Relaxed structures from a DFT study of interstitial H in amorphous In-Zn oxide (In:Zn = 1:2)

They can include metastable forms and reference structures, such as a clean host or a free molecule. Learned potentials proposed many of the starting structures, and made any amorphous part.

A periodic cell (HIn24O84Zn48, charge +1), relaxed in r2SCAN:
157
Lattice="12.4829 0 0 0 12.4829 0 0 0 12.4829" pbc="T T T"
Zn 2.503 0.042 0.034
In 4.883 7.929 0.295
O 12.161 11.888 0.282
O 11.695 2.96 0.645
O 2.334 4.564 0.617
In 8.339 8.992 0.618
O 8.185 3.81 0.651
O 8.948 6.868 0.744
O 7.445 11.222 0.681
O 9.406 0.811 0.847
O 11.536 8.41 0.821
Zn 5.506 11.399 0.828
O 2.838 7.777 0.935
Zn 11.343 1.065 0.975
O 2.227 1.648 1.032
O 5.715 6.046 1.101
O 2.275 10.833 1.063
O 5.062 2.822 1.169
Zn 10.009 3.711 1.243
Zn 4.219 4.599 1.405
O 11.174 5.515 1.361
In 0.501 4.521 1.622
O 5.112 9.649 1.704
Zn 6.844 3.153 1.983
Zn 3.761 1.689 2.212
In 0.55 11.451 2.208
Zn 12.337 7.91 2.429
In 8.254 12.248 2.351
O 4.715 12.439 2.445
In 9.528 6.221 2.733
O 8.413 8.984 2.681
O 12.2 0.814 2.771
Zn 2.762 7.281 2.818
In 3.52 10.671 2.82
O 0.982 6.419 2.855
O 7.423 1.552 3.091
O 9.669 4.051 3.128
O 3.716 5.583 3.109
Zn 5.733 6.075 3.137
Zn 6.538 9.424 3.105
O 12.347 9.755 3.281
O 9.859 11.466 3.323
O 0.6 3.762 3.541
O 6.255 4.265 3.47
Zn 1.166 1.792 3.568
O 2.006 11.829 3.693
O 10.867 7.481 3.769
In 10.18 9.511 3.797
Zn 5.84 0.573 3.939
O 3.023 2.423 3.874
O 2.91 8.922 3.912
O 6.842 11.27 3.87
O 5.703 7.846 3.955
Zn 8.711 2.621 4.101
Zn 10.945 0.257 4.169
Zn 11.266 3.636 4.223
O 8.407 6.302 4.439
In 2.642 4.44 4.459
Zn 0.15 6.018 4.56
Zn 1.124 9.252 4.736
O 10.46 2.008 4.877
Zn 7.047 7.324 5.27
Zn 4.313 8.432 5.274
In 5.944 3.704 5.421
O 5.363 1.563 5.526
Zn 1.312 12.087 5.493
O 1.047 1.61 5.649
O 11.011 5.091 5.566
O 0.446 7.667 5.691
Zn 7.166 10.823 5.673
O 7.949 3.126 5.834
O 11.731 12.066 5.817
Zn 10.991 7.481 5.876
O 10.325 9.424 5.931
In 3.142 1.85 6.028
O 1.338 5.09 5.966
O 3.937 3.89 6.11
In 8.844 5.148 6.146
O 7.206 9.007 6.238
O 6.645 5.618 6.323
O 3.75 6.944 6.357
O 1.176 10.304 6.374
O 3.277 12.309 6.5
O 4.66 9.866 6.584
In 11.598 1.497 6.66
Zn 5.168 0.044 6.906
Zn 8.01 1.464 6.877
Zn 11.711 10.478 6.895
O 7.118 12.178 7.019
Zn 12.192 4.757 7.09
In 1.806 6.866 7.105
Zn 8.899 8.757 7.108
O 9.646 6.957 7.172
Zn 5.223 6.271 7.404
In 2.899 10.396 7.493
O 9.787 1.261 7.664
Zn 6.052 9.438 7.915
O 11.887 3.139 7.996
Zn 3.351 4.197 8
O 2.665 2.369 8.157
O 8.905 4.621 8.227
O 12.319 6.335 8.392
O 2.098 8.496 8.552
Zn 9.41 2.893 8.736
O 5.277 4.523 8.673
O 5.101 0.862 8.755
O 7.515 2.007 8.802
O 2.558 5.729 8.837
O 5.514 7.672 8.789
O 11.709 10.141 8.837
O 12.191 0.47 8.937
Zn 5.717 2.66 8.914
O 8.218 9.137 8.857
In 0.863 2.212 9.196
Zn 7.213 4.936 9.205
In 10 6.255 9.153
O 2.79 11.34 9.326
In 7.036 12.422 9.314
O 5.956 10.657 9.449
Zn 10.334 0.637 9.46
Zn 3.383 0.938 9.553
In 0.229 8.302 9.63
In 3.625 7.514 9.691
Zn 0.797 5.36 9.867
In 9.829 9.868 9.852
Zn 7.064 8.056 10.015
In 0.79 11.545 10.034
O 9.009 11.873 10.058
O 8.057 6.381 10.225
O 10.702 7.951 10.28
Zn 4.369 10.817 10.495
O 9.88 2.308 10.569
O 0.788 3.615 10.71
Zn 4.738 4.524 10.743
O 1.789 0.852 10.758
O 3.917 2.769 10.839
O 10.771 5.21 10.802
O 6.696 4.099 10.959
O 0.704 9.782 11.14
Zn 11.327 3.434 11.248
O 0.781 6.836 11.18
O 3.827 9.059 11.186
O 4.103 6.247 11.301
O 6.885 1.081 11.424
Zn 8.127 2.675 11.477
O 6.788 8.203 11.943
O 4.416 12.235 11.925
Zn 5.042 1.71 12.006
Zn 2.211 2.845 11.961
O 9.721 10.08 11.959
Zn 9.095 11.958 12.034
H 7.062 0.406 12.105
In 11.046 6.782 12.137
In 7.439 5.716 12.242
Zn 2.307 6.298 12.229
Zn 2.195 9.311 12.323
Zn 11.652 10.077 12.461

A periodic cell (HIn24O84Zn48, charge +1), relaxed in HSE06:
157
Lattice="12.4829 0 0 0 12.4829 0 0 0 12.4829" pbc="T T T"
Zn 2.495 0.031 0.005
In 4.885 7.933 0.275
O 12.149 11.868 0.348
O 2.305 4.572 0.616
In 8.341 8.977 0.616
O 11.687 2.967 0.651
O 8.176 3.806 0.652
O 7.439 11.244 0.697
O 8.928 6.858 0.769
O 11.569 8.395 0.781
Zn 5.497 11.402 0.836
O 9.423 0.772 0.88
O 2.854 7.784 0.916
Zn 11.352 1.065 1.001
O 2.233 1.642 0.988
O 5.707 6.047 1.079
O 2.271 10.834 1.063
O 5.044 2.817 1.178
Zn 10.002 3.719 1.25
Zn 4.2 4.591 1.404
O 11.166 5.519 1.356
In 0.486 4.534 1.626
O 5.101 9.644 1.699
Zn 6.825 3.146 1.993
Zn 3.724 1.676 2.208
In 0.563 11.454 2.224
Zn 12.3 7.922 2.426
In 8.252 12.24 2.366
O 4.688 12.433 2.448
In 9.526 6.217 2.743
O 8.418 9.028 2.663
O 12.206 0.804 2.802
O 0.965 6.436 2.831
Zn 2.745 7.278 2.791
In 3.513 10.657 2.804
O 7.43 1.549 3.095
O 9.658 4.06 3.13
O 3.7 5.578 3.104
Zn 5.716 6.075 3.117
Zn 6.531 9.429 3.094
O 12.314 9.772 3.279
O 0.58 3.796 3.543
O 6.249 4.273 3.479
O 9.763 11.484 3.476
Zn 1.121 1.833 3.618
O 2.005 11.773 3.707
O 10.84 7.5 3.753
In 10.168 9.523 3.812
Zn 5.835 0.569 3.928
O 2.998 2.432 3.873
O 2.905 8.912 3.892
O 6.809 11.268 3.871
O 5.717 7.839 3.952
Zn 8.713 2.621 4.112
Zn 10.95 0.257 4.196
Zn 11.243 3.662 4.238
In 2.662 4.439 4.466
O 8.43 6.308 4.458
Zn 0.187 6.02 4.554
Zn 1.12 9.255 4.723
O 10.47 2.022 4.893
Zn 7.057 7.331 5.266
Zn 4.3 8.408 5.252
In 5.953 3.709 5.421
O 5.36 1.576 5.513
Zn 1.315 12.09 5.498
O 11.01 5.121 5.57
O 1.057 1.608 5.664
O 0.449 7.661 5.685
Zn 7.198 10.837 5.662
O 7.949 3.141 5.841
O 11.742 12.082 5.849
Zn 10.983 7.46 5.86
O 10.333 9.407 5.936
In 3.148 1.847 6.016
O 1.358 5.094 5.952
O 3.948 3.878 6.099
In 8.837 5.16 6.164
O 7.225 9.02 6.239
O 6.645 5.621 6.321
O 3.738 6.933 6.354
O 1.183 10.301 6.37
O 3.298 12.317 6.5
O 4.647 9.832 6.569
In 11.597 1.505 6.668
Zn 5.185 0.089 6.919
Zn 8.019 1.476 6.892
Zn 11.715 10.466 6.888
O 7.13 12.188 7.013
Zn 12.2 4.769 7.082
In 1.805 6.865 7.103
Zn 8.907 8.746 7.12
O 9.65 6.948 7.191
Zn 5.215 6.268 7.397
In 2.911 10.394 7.457
O 9.796 1.293 7.677
Zn 6.042 9.427 7.894
O 11.939 3.134 7.972
Zn 3.363 4.181 7.994
O 2.673 2.354 8.149
O 8.902 4.634 8.239
O 12.336 6.335 8.385
O 2.094 8.482 8.55
O 5.285 4.514 8.671
O 5.12 0.85 8.777
O 7.516 1.992 8.82
Zn 9.384 2.903 8.759
O 2.574 5.725 8.82
O 5.513 7.668 8.789
O 11.712 10.134 8.84
O 12.193 0.47 8.939
O 8.254 9.123 8.878
Zn 5.721 2.651 8.996
In 0.877 2.197 9.184
Zn 7.208 4.955 9.213
In 9.987 6.265 9.169
O 2.802 11.313 9.287
In 7.054 12.409 9.306
O 5.977 10.655 9.425
Zn 10.334 0.65 9.464
Zn 3.383 0.912 9.523
In 0.237 8.293 9.633
In 3.625 7.519 9.677
Zn 0.818 5.359 9.852
In 9.846 9.866 9.863
Zn 7.065 8.065 10.021
In 0.809 11.52 9.963
O 9.021 11.868 10.064
O 8.053 6.385 10.254
O 10.718 7.947 10.276
Zn 4.389 10.811 10.474
O 9.884 2.317 10.578
O 1.791 0.815 10.718
O 0.791 3.6 10.684
Zn 4.742 4.544 10.731
O 3.935 2.778 10.83
O 10.765 5.219 10.803
O 6.697 4.102 10.956
O 0.711 9.801 11.116
Zn 11.338 3.443 11.248
O 0.787 6.831 11.163
O 3.833 9.056 11.167
O 4.095 6.26 11.284
O 6.885 1.075 11.438
Zn 8.12 2.668 11.482
Zn 2.219 2.858 11.946
O 4.417 12.224 11.912
Zn 5.029 1.702 12.011
O 6.784 8.235 11.951
O 9.713 10.062 11.961
Zn 9.079 11.941 12.048
H 7.053 0.401 12.116
In 11.055 6.776 12.131
Zn 2.31 6.307 12.224
In 7.442 5.7 12.253
Zn 2.208 9.326 12.307
Zn 11.658 10.075 12.443

A periodic cell (HIn24O84Zn48, charge -1), relaxed in r2SCAN:
157
Lattice="12.4829 0 0 0 12.4829 0 0 0 12.4829" pbc="T T T"
Zn 2.072 9.16 0.002
O 12.293 11.871 0.122
Zn 2.672 0.109 0.174
In 4.987 7.969 0.288
O 8.089 3.675 0.581
O 2.326 4.553 0.581
In 8.572 8.978 0.643
O 11.628 2.978 0.654
O 8.934 6.697 0.735
O 7.517 11.159 0.842
Zn 5.623 11.459 0.821
O 9.498 0.931 0.908
Zn 11.502 1.001 0.864
O 3.064 7.64 0.999
O 10.824 8.612 0.979
O 2.348 10.849 1.043
O 5.056 2.838 1.116
O 5.762 6.017 1.068
H 0.816 8.568 1.069
O 2.209 1.68 1.158
Zn 9.731 2.956 1.274
Zn 4.216 4.639 1.351
O 11.475 5.879 1.416
In 0.482 4.483 1.586
O 5.144 9.7 1.705
Zn 6.795 3.134 1.974
Zn 3.853 1.74 2.229
Zn 12.342 7.79 2.222
In 0.589 11.307 2.165
In 8.322 12.269 2.394
O 4.762 12.47 2.457
O 12.249 0.687 2.678
In 9.61 6.092 2.673
O 8.391 8.875 2.717
In 3.574 10.686 2.813
Zn 2.826 7.266 2.873
O 9.749 3.951 2.97
O 1.115 6.333 3.006
O 7.446 1.558 3.098
O 3.791 5.528 3.112
Zn 5.762 6.063 3.11
Zn 6.567 9.437 3.067
O 9.945 11.391 3.215
O 12.354 9.699 3.298
Zn 1.283 1.685 3.373
O 0.622 3.627 3.454
O 6.341 4.261 3.482
In 10.215 9.406 3.667
O 2.026 11.832 3.659
O 10.948 7.37 3.766
O 3.068 2.433 3.875
O 5.699 7.848 3.945
O 2.952 8.947 3.932
O 6.886 11.28 3.903
Zn 5.878 0.57 3.971
Zn 11.003 0.182 4.104
Zn 8.705 2.673 4.109
Zn 11.314 3.572 4.152
In 2.541 4.456 4.379
O 8.447 6.234 4.378
Zn 0.046 6.097 4.578
Zn 1.148 9.236 4.724
O 10.452 1.945 4.768
Zn 7.104 7.316 5.181
Zn 4.351 8.501 5.315
In 5.918 3.726 5.42
O 5.357 1.577 5.538
O 10.99 4.968 5.538
Zn 1.328 12.093 5.466
O 1.043 1.613 5.578
Zn 7.187 10.8 5.697
O 7.943 3.133 5.831
O 0.421 7.715 5.754
O 10.244 9.451 5.833
O 11.731 12.083 5.805
Zn 10.983 7.582 5.906
In 3.119 1.886 6.02
O 1.305 5.121 5.952
O 3.893 3.927 6.073
In 8.858 5.152 6.131
O 7.142 8.973 6.229
O 6.653 5.642 6.31
O 3.757 7.006 6.384
O 1.175 10.322 6.355
O 3.229 12.347 6.529
In 11.594 1.546 6.558
O 4.603 9.931 6.67
Zn 11.68 10.474 6.836
Zn 5.137 0.007 6.891
Zn 8 1.444 6.873
O 7.09 12.176 7.016
Zn 12.184 4.774 7.087
In 1.807 6.892 7.102
O 9.638 6.983 7.144
Zn 8.863 8.783 7.082
Zn 5.244 6.329 7.401
O 9.817 1.298 7.616
In 2.818 10.467 7.593
O 11.903 3.121 7.958
Zn 3.304 4.247 7.953
Zn 6.027 9.461 7.962
O 2.631 2.411 8.166
O 8.921 4.659 8.213
O 12.249 6.347 8.401
O 5.242 4.56 8.62
O 2.066 8.528 8.561
O 5.061 0.907 8.703
O 7.495 2.082 8.729
Zn 9.417 2.916 8.689
O 11.532 10.009 8.696
Zn 5.689 2.701 8.835
O 2.501 5.754 8.83
O 5.488 7.691 8.834
O 8.154 9.13 8.829
Zn 7.199 4.967 9.146
O 12.206 0.437 9.171
In 0.834 2.221 9.218
In 9.989 6.304 9.153
In 6.943 0.009 9.374
Zn 10.324 0.655 9.438
O 2.71 11.416 9.443
O 5.87 10.699 9.47
Zn 3.389 0.997 9.596
In 0.158 8.369 9.598
In 3.578 7.536 9.713
In 9.74 9.963 9.817
Zn 0.724 5.402 9.905
O 8.931 11.951 9.918
Zn 7.058 8.065 10.062
O 8.041 6.38 10.214
O 10.628 8.004 10.34
O 9.87 2.357 10.528
In 0.8 11.688 10.463
Zn 4.302 10.796 10.558
O 0.76 3.64 10.717
Zn 4.713 4.518 10.7
O 10.8 5.27 10.798
O 1.869 1.005 10.894
O 4 2.732 10.864
O 6.674 4.111 10.872
O 0.789 6.903 11.182
O 3.733 9.047 11.246
O 0.586 9.755 11.163
Zn 8.022 2.633 11.308
Zn 11.278 3.489 11.277
O 4.11 6.231 11.265
O 7.015 0.965 11.383
Zn 5.272 1.679 11.948
O 9.618 10.348 11.863
O 4.474 12.247 11.949
Zn 2.257 2.825 11.966
O 6.888 8.306 11.984
Zn 8.626 12.199 11.959
In 10.972 6.862 12.144
In 7.45 5.615 12.228
Zn 2.325 6.32 12.232
Zn 11.494 10.081 12.429

A periodic cell (HIn24O84Zn48, charge -1), relaxed in HSE06:
157
Lattice="12.4829 0 0 0 12.4829 0 0 0 12.4829" pbc="T T T"
O 12.27 11.855 0.141
Zn 2.688 0.082 0.164
In 4.979 7.983 0.278
O 8.069 3.654 0.604
O 2.291 4.537 0.597
O 11.626 2.998 0.657
In 8.489 9.084 0.673
O 8.802 6.661 0.831
O 9.495 0.938 0.927
Zn 11.497 1.006 0.871
H 0.7 8.49 0.867
O 7.52 11.187 0.872
Zn 5.614 11.451 0.852
O 3.072 7.662 1.006
O 10.698 8.622 0.975
O 2.325 10.821 1.026
O 2.218 1.65 1.143
O 5.054 2.817 1.135
O 5.727 6.011 1.089
Zn 9.733 2.97 1.288
Zn 4.203 4.604 1.382
O 11.402 5.896 1.382
In 0.44 4.543 1.587
O 5.143 9.695 1.724
Zn 6.78 3.12 2.016
Zn 12.288 7.795 2.147
In 0.584 11.317 2.143
Zn 3.841 1.703 2.229
In 8.332 12.28 2.418
O 4.747 12.442 2.483
O 12.25 0.684 2.681
In 9.575 6.088 2.733
O 8.374 8.914 2.732
In 3.546 10.655 2.786
O 1.059 6.372 2.917
Zn 2.798 7.256 2.862
O 9.739 3.961 2.986
O 7.46 1.554 3.127
O 3.748 5.514 3.116
Zn 5.724 6.065 3.122
Zn 6.549 9.442 3.109
O 12.341 9.683 3.226
O 9.932 11.402 3.254
Zn 1.253 1.722 3.369
O 0.613 3.666 3.438
O 6.313 4.266 3.512
O 2.008 11.775 3.646
In 10.207 9.41 3.653
O 10.921 7.377 3.76
O 3.055 2.419 3.866
O 2.938 8.935 3.918
O 6.894 11.281 3.931
Zn 5.883 0.549 3.987
O 5.708 7.841 3.966
Zn 11.013 0.191 4.115
Zn 8.715 2.679 4.139
Zn 11.31 3.603 4.17
In 2.556 4.42 4.389
O 8.438 6.236 4.434
Zn 0.074 6.133 4.541
Zn 1.127 9.253 4.69
O 10.471 1.962 4.775
Zn 7.074 7.302 5.236
Zn 4.337 8.504 5.304
Zn 1.327 12.099 5.45
O 5.363 1.58 5.542
In 5.933 3.733 5.451
O 10.982 4.997 5.546
O 1.057 1.612 5.558
O 0.421 7.72 5.738
Zn 7.199 10.789 5.724
O 10.227 9.443 5.811
O 11.728 12.107 5.824
O 7.952 3.15 5.857
O 1.307 5.15 5.888
Zn 10.97 7.575 5.883
In 3.131 1.859 5.999
O 3.901 3.889 6.054
In 8.86 5.167 6.176
O 3.785 6.965 6.314
O 7.14 8.97 6.275
O 1.165 10.337 6.324
O 6.651 5.637 6.368
O 3.246 12.343 6.526
In 11.613 1.566 6.551
O 4.583 9.92 6.663
Zn 11.669 10.467 6.806
Zn 5.152 0.033 6.919
Zn 8.023 1.443 6.891
In 1.857 6.902 7.039
O 7.107 12.183 7.021
Zn 12.207 4.808 7.069
Zn 8.867 8.771 7.108
O 9.659 6.984 7.172
Zn 5.212 6.338 7.448
O 9.848 1.343 7.621
In 2.804 10.465 7.568
O 11.984 3.126 7.914
Zn 3.35 4.188 7.934
Zn 5.97 9.416 7.977
O 2.645 2.367 8.157
O 8.948 4.69 8.255
O 12.249 6.344 8.415
O 2.072 8.546 8.464
O 5.274 4.531 8.626
O 11.48 9.95 8.648
O 5.093 0.897 8.734
O 7.524 2.064 8.745
Zn 9.398 2.928 8.708
O 2.549 5.723 8.707
Zn 5.729 2.683 8.915
O 5.413 7.682 8.889
O 8.184 9.069 8.878
O 12.221 0.452 9.196
In 0.854 2.227 9.209
Zn 7.223 4.996 9.181
In 10.044 6.322 9.169
Zn 10.334 0.677 9.433
O 2.71 11.408 9.424
In 6.969 12.47 9.371
In 0.184 8.384 9.55
O 5.89 10.698 9.452
Zn 3.391 0.97 9.569
In 3.435 7.51 9.781
In 9.743 9.952 9.825
Zn 0.828 5.43 9.865
O 8.957 11.95 9.902
Zn 7.028 8.033 10.084
O 8.077 6.371 10.309
O 10.684 8.002 10.386
O 9.898 2.392 10.539
Zn 4.32 10.784 10.54
In 0.814 11.708 10.464
O 0.788 3.662 10.684
Zn 4.727 4.515 10.677
O 10.905 5.342 10.829
O 1.359 7.051 10.85
O 1.88 1.001 10.888
O 4.013 2.732 10.868
O 6.691 4.083 10.871
O 0.542 9.79 11.106
Zn 8.044 2.616 11.327
Zn 11.315 3.53 11.275
O 4.198 6.227 11.274
O 3.741 9.059 11.253
O 7.029 0.955 11.374
Zn 5.275 1.664 11.946
O 9.591 10.363 11.851
Zn 2.263 2.811 11.968
O 6.869 8.365 12.004
O 4.491 12.233 11.954
Zn 8.632 12.211 11.962
In 10.636 6.863 12.206
In 7.377 5.561 12.274
Zn 2.433 6.281 12.273
Zn 2.051 9.139 12.427
Zn 11.473 10.047 12.402

A periodic cell (HIn24O84Zn48, charge -1), relaxed in r2SCAN:
157
Lattice="12.4829 0 0 0 12.4829 0 0 0 12.4829" pbc="T T T"
Zn 2.59 0.09 0.033
Zn 11.684 10.084 0.21
In 4.924 7.962 0.305
O 11.616 2.919 0.631
O 8.103 3.722 0.625
O 2.32 4.562 0.614
In 8.525 8.993 0.641
Zn 11.525 0.946 0.792
O 8.959 6.776 0.755
O 7.489 11.151 0.808
Zn 5.573 11.448 0.819
O 11.246 8.4 0.944
O 9.493 0.868 0.978
O 2.183 1.677 1.03
O 2.858 7.806 0.952
O 2.325 10.89 1.012
O 5.041 2.824 1.11
O 5.715 6.062 1.108
Zn 9.73 2.903 1.3
Zn 4.218 4.612 1.398
O 11.368 5.675 1.422
In 0.456 4.38 1.577
O 5.111 9.675 1.697
Zn 6.793 3.104 1.98
Zn 3.773 1.712 2.161
In 0.447 11.235 2.169
Zn 12.243 7.712 2.409
In 8.299 12.192 2.433
O 4.709 12.461 2.437
O 12.206 0.744 2.636
In 9.597 5.992 2.681
O 8.421 8.974 2.707
Zn 2.778 7.296 2.84
In 3.507 10.697 2.792
O 9.74 3.849 3.021
O 1.051 6.389 2.963
O 7.428 1.519 3.1
O 3.735 5.581 3.11
Zn 5.756 6.059 3.15
Zn 6.542 9.419 3.066
O 12.34 9.563 3.389
Zn 1.22 1.661 3.475
O 0.621 3.658 3.501
O 6.2 4.216 3.452
O 9.81 11.408 3.513
O 1.911 11.788 3.629
O 3.039 2.395 3.844
O 10.814 7.335 3.841
In 10.202 9.416 3.812
Zn 5.828 0.563 3.945
O 2.961 8.944 3.934
O 6.797 11.252 3.897
O 5.729 7.838 3.971
Zn 11.029 0.219 4.122
Zn 8.731 2.548 4.141
Zn 11.311 3.523 4.217
O 8.34 6.125 4.321
In 2.578 4.42 4.39
Zn 0.094 6.015 4.592
Zn 1.164 9.19 4.774
O 10.475 1.923 4.897
Zn 7.145 7.318 5.214
Zn 4.356 8.456 5.301
In 5.934 3.699 5.416
O 5.345 1.563 5.527
O 10.992 4.989 5.536
Zn 1.334 12.046 5.477
O 1.049 1.583 5.597
Zn 7.18 10.797 5.684
O 7.946 3.107 5.827
O 0.436 7.645 5.752
O 11.775 12.021 5.785
Zn 11.001 7.501 5.928
In 3.128 1.855 6.011
O 1.338 5.08 5.972
O 10.337 9.415 5.973
O 3.914 3.91 6.058
In 8.847 5.123 6.122
O 7.231 8.972 6.249
O 6.651 5.623 6.307
O 3.749 7.018 6.444
O 1.207 10.268 6.399
O 3.264 12.3 6.475
O 4.686 9.893 6.631
In 11.623 1.421 6.704
Zn 5.166 0.011 6.885
Zn 8.036 1.438 6.893
Zn 11.737 10.473 6.913
O 7.115 12.173 7.01
Zn 12.181 4.763 7.083
O 9.607 6.954 7.135
In 1.786 6.866 7.151
Zn 8.92 8.796 7.164
Zn 5.261 6.312 7.405
In 2.907 10.408 7.54
O 9.797 1.229 7.719
Zn 3.321 4.256 7.931
O 11.855 3.158 7.986
Zn 6.083 9.451 7.957
O 2.675 2.412 8.133
O 8.916 4.649 8.214
O 12.28 6.365 8.383
O 5.249 4.562 8.644
O 2.082 8.509 8.609
O 12.291 0.531 8.721
O 5.066 0.875 8.706
O 7.467 2.107 8.731
Zn 9.445 2.908 8.676
Zn 5.645 2.685 8.829
O 5.544 7.679 8.834
O 2.515 5.727 8.868
O 8.247 9.154 8.909
O 11.701 10.197 8.873
In 10.006 6.303 9.136
In 0.873 2.277 9.175
Zn 7.218 4.952 9.179
In 7.006 0.03 9.361
O 5.948 10.706 9.443
O 2.749 11.351 9.37
Zn 10.434 0.698 9.597
Zn 3.374 0.951 9.557
In 3.627 7.504 9.697
In 0.218 8.389 9.705
Zn 0.68 5.406 9.92
In 9.813 9.979 9.944
In 0.703 11.631 10.044
Zn 7.102 8.059 10.069
O 8.969 11.951 10.053
O 8.094 6.377 10.23
O 10.678 8.005 10.311
O 9.819 2.421 10.546
Zn 4.368 10.829 10.498
O 0.782 3.633 10.727
Zn 4.698 4.532 10.716
O 10.91 5.264 10.733
O 1.802 0.906 10.763
O 3.981 2.736 10.833
O 6.652 4.188 10.935
O 0.782 6.911 11.222
O 3.849 9.058 11.187
Zn 7.989 2.713 11.323
Zn 11.278 3.468 11.279
O 4.089 6.249 11.315
O 0.642 9.873 11.252
O 11.571 0.059 11.407
O 6.995 1.028 11.377
H 10.904 11.876 11.648
Zn 5.232 1.678 11.939
Zn 2.261 2.848 11.922
O 4.46 12.245 11.914
O 6.872 8.24 11.999
O 9.806 10.29 12.031
Zn 8.535 12.303 12.005
In 11.024 6.78 12.148
In 7.438 5.694 12.268
Zn 2.3 6.317 12.271
Zn 2.219 9.345 12.314

A periodic cell (HIn24O84Zn48, charge -1), relaxed in HSE06:
157
Lattice="12.4829 0 0 0 12.4829 0 0 0 12.4829" pbc="T T T"
Zn 2.602 0.078 0.011
Zn 11.678 10.099 0.223
In 4.927 7.966 0.288
O 11.623 2.921 0.632
O 8.098 3.721 0.638
O 2.295 4.565 0.604
In 8.527 8.981 0.641
Zn 11.524 0.943 0.808
O 8.94 6.773 0.776
O 7.488 11.17 0.83
Zn 5.567 11.443 0.837
O 2.875 7.811 0.932
O 11.248 8.386 0.905
O 9.497 0.864 0.994
O 2.202 1.673 0.984
O 2.341 10.889 1.007
O 5.031 2.814 1.123
O 5.705 6.06 1.089
Zn 9.739 2.914 1.306
Zn 4.199 4.599 1.394
O 11.336 5.651 1.403
In 0.443 4.4 1.577
O 5.106 9.664 1.698
Zn 6.78 3.102 1.995
Zn 3.746 1.694 2.16
In 0.447 11.247 2.162
Zn 12.213 7.758 2.413
In 8.306 12.192 2.442
O 4.687 12.446 2.45
O 12.211 0.752 2.665
In 9.6 5.997 2.69
O 8.436 9.011 2.695
Zn 2.76 7.291 2.813
In 3.495 10.678 2.778
O 1.022 6.421 2.915
O 9.732 3.858 3.026
O 7.438 1.515 3.106
O 3.711 5.571 3.102
Zn 5.731 6.059 3.131
Zn 6.544 9.422 3.063
O 12.31 9.586 3.401
Zn 1.177 1.705 3.524
O 0.612 3.704 3.502
O 6.192 4.224 3.466
O 9.746 11.432 3.616
O 1.903 11.727 3.635
O 3.019 2.398 3.843
O 10.793 7.36 3.824
In 10.195 9.442 3.828
Zn 5.832 0.553 3.938
O 2.956 8.93 3.919
O 6.788 11.249 3.898
O 5.738 7.831 3.972
Zn 11.029 0.222 4.139
Zn 8.736 2.553 4.153
Zn 11.296 3.546 4.228
O 8.364 6.129 4.34
In 2.6 4.41 4.401
Zn 0.135 6.024 4.575
Zn 1.158 9.194 4.764
O 10.485 1.938 4.913
Zn 7.145 7.315 5.216
Zn 4.338 8.433 5.291
In 5.943 3.7 5.42
O 5.341 1.568 5.516
O 10.993 5.023 5.531
Zn 1.332 12.045 5.474
O 1.061 1.577 5.607
O 0.439 7.638 5.748
Zn 7.233 10.811 5.674
O 7.944 3.118 5.834
O 11.777 12.035 5.809
O 1.357 5.088 5.949
Zn 10.991 7.483 5.901
In 3.136 1.846 6.001
O 10.336 9.403 5.977
O 3.926 3.893 6.051
In 8.845 5.13 6.134
O 6.652 5.623 6.31
O 7.241 8.986 6.25
O 3.738 6.999 6.442
O 1.207 10.268 6.397
O 3.279 12.305 6.488
O 4.651 9.856 6.635
In 11.616 1.423 6.715
Zn 5.182 0.045 6.899
Zn 8.035 1.446 6.909
Zn 11.736 10.466 6.912
O 7.125 12.177 7.005
Zn 12.188 4.772 7.064
In 1.783 6.863 7.15
O 9.616 6.944 7.149
Zn 8.919 8.775 7.174
Zn 5.253 6.304 7.405
In 2.898 10.41 7.526
O 9.8 1.256 7.735
O 11.917 3.149 7.946
Zn 3.339 4.241 7.93
Zn 6.067 9.444 7.938
O 2.691 2.396 8.122
O 8.919 4.657 8.219
O 12.29 6.351 8.373
O 5.259 4.558 8.649
O 2.071 8.493 8.61
O 12.295 0.532 8.728
O 5.079 0.852 8.73
O 7.449 2.101 8.742
Zn 9.39 2.907 8.706
O 5.541 7.676 8.836
Zn 5.624 2.67 8.946
O 2.53 5.726 8.85
O 8.28 9.141 8.928
O 11.698 10.194 8.881
In 10.007 6.305 9.144
In 0.891 2.267 9.153
Zn 7.219 4.965 9.185
In 7.019 0.022 9.366
O 5.967 10.703 9.425
O 2.739 11.326 9.355
Zn 3.358 0.896 9.506
Zn 10.434 0.705 9.606
In 3.625 7.51 9.684
In 0.224 8.392 9.716
Zn 0.694 5.406 9.905
In 9.827 9.974 9.953
In 0.695 11.63 10.04
Zn 7.108 8.062 10.072
O 8.974 11.943 10.057
O 8.1 6.378 10.249
O 10.695 7.997 10.3
Zn 4.387 10.821 10.482
O 9.821 2.429 10.557
O 1.812 0.893 10.732
O 0.787 3.621 10.694
Zn 4.714 4.564 10.713
O 10.904 5.269 10.735
O 4.018 2.755 10.812
O 6.664 4.196 10.941
O 0.786 6.905 11.207
O 3.857 9.055 11.171
O 0.647 9.878 11.236
Zn 7.991 2.708 11.348
Zn 11.293 3.472 11.276
O 4.081 6.268 11.3
O 11.568 0.058 11.396
O 6.998 1.027 11.374
H 10.905 11.88 11.643
Zn 5.224 1.669 11.942
Zn 2.272 2.849 11.893
O 4.475 12.232 11.906
O 6.87 8.261 12.006
O 9.788 10.269 12.027
Zn 8.531 12.296 12.014
In 11.026 6.772 12.142
In 7.446 5.683 12.28
Zn 2.303 6.325 12.264
Zn 2.23 9.358 12.301
